Relaxed crystal structures

RbCaBr3 (Pnma), relaxed in r2SCAN+rVV10:
{"group": "Pnma", "cell": {"a": 8.027, "b": 11.119, "c": 7.649}, "sites": [["Rb", "4c", 0.0708, 0.25, 0.477], ["Ca", "4a", 0, 0, 0], ["Br", "4c", 0.4865, 0.25, 0.5844], ["Br", "8d", 0.1985, 0.5425, 0.6938]]}

RbBeF3 (Pnma), relaxed in r2SCAN+rVV10:
{"group": "Pnma", "cell": {"a": 4.615, "b": 5.693, "c": 11.657}, "sites": [["Rb", "4c", 0.276, 0.25, 0.1048], ["Be", "4c", 0.6569, 0.25, 0.6768], ["F", "4c", 0.8153, 0.25, 0.7977], ["F", "8d", 0.729, 0.0256, 0.614]]}

NaBeF3 (Pnma), relaxed in r2SCAN+rVV10:
{"group": "Pnma", "cell": {"a": 4.133, "b": 5.145, "c": 11.07}, "sites": [["Na", "4c", 0.2837, 0.25, 0.08], ["Be", "4c", 0.6568, 0.25, 0.6693], ["F", "4c", 0.7832, 0.25, 0.8045], ["F", "8d", 0.7392, 0.006, 0.6001]]}

NaBeF3 (P212121), relaxed in r2SCAN+rVV10:
{"group": "P2_12_12_1", "cell": {"a": 4.234, "b": 4.913, "c": 10.872}, "sites": [["Na", "4a", 0.3131, 0.1816, 0.8668], ["Be", "4a", 0.6506, 0.3187, 0.4227], ["F", "4a", 0.785, 0.2181, 0.5533], ["F", "4a", 0.7543, 0.1421, 0.3179], ["F", "4a", 0.7107, 0.6219, 0.416]]}

KBeF3 (Pbcm), relaxed in r2SCAN+rVV10:
{"group": "Pbcm", "cell": {"a": 4.883, "b": 10.395, "c": 4.965}, "sites": [["K", "4d", 0.9282, 0.3964, 0.25], ["Be", "4d", 0.464, 0.1625, 0.25], ["F", "4d", 0.1552, 0.1513, 0.25], ["F", "4d", 0.6262, 0.0399, 0.25], ["F", "4c", 0.5571, 0.25, 0]]}

NaBeF3 (Pbcm), relaxed in r2SCAN+rVV10:
{"group": "Pbcm", "cell": {"a": 4.631, "b": 9.002, "c": 4.889}, "sites": [["Na", "4d", 0.9449, 0.3891, 0.25], ["Be", "4d", 0.4876, 0.1523, 0.25], ["F", "4d", 0.1601, 0.1494, 0.25], ["F", "4d", 0.6377, 0.005, 0.25], ["F", "4c", 0.6082, 0.25, 0]]}

NaBeF3 (P21/c), relaxed in r2SCAN+rVV10:
{"group": "P2_1/c", "cell": {"a": 4.768, "b": 8.956, "c": 4.968, "beta": 100.83}, "sites": [["Na", "4e", 0.0616, 0.1062, 0.2657], ["Be", "4e", 0.4968, 0.6543, 0.7276], ["F", "4e", 0.1751, 0.645, 0.6723], ["F", "4e", 0.3325, 0.0144, 0.6957], ["F", "4e", 0.3932, 0.2313, 0.0247]]}

KBeF3 (P21), relaxed in r2SCAN+rVV10:
{"group": "P2_1", "cell": {"a": 5.375, "b": 4.638, "c": 5.21, "beta": 92.38}, "sites": [["K", "2a", 0.2828, 0.58, 0.4516], ["Be", "2a", 0.1685, 0.0257, -0.0316], ["F", "2a", 0.9166, 0.1935, 0.0302], ["F", "2a", 0.3616, 0.0821, 0.1774], ["F", "2a", 0.2261, 0.0917, 0.692]]}
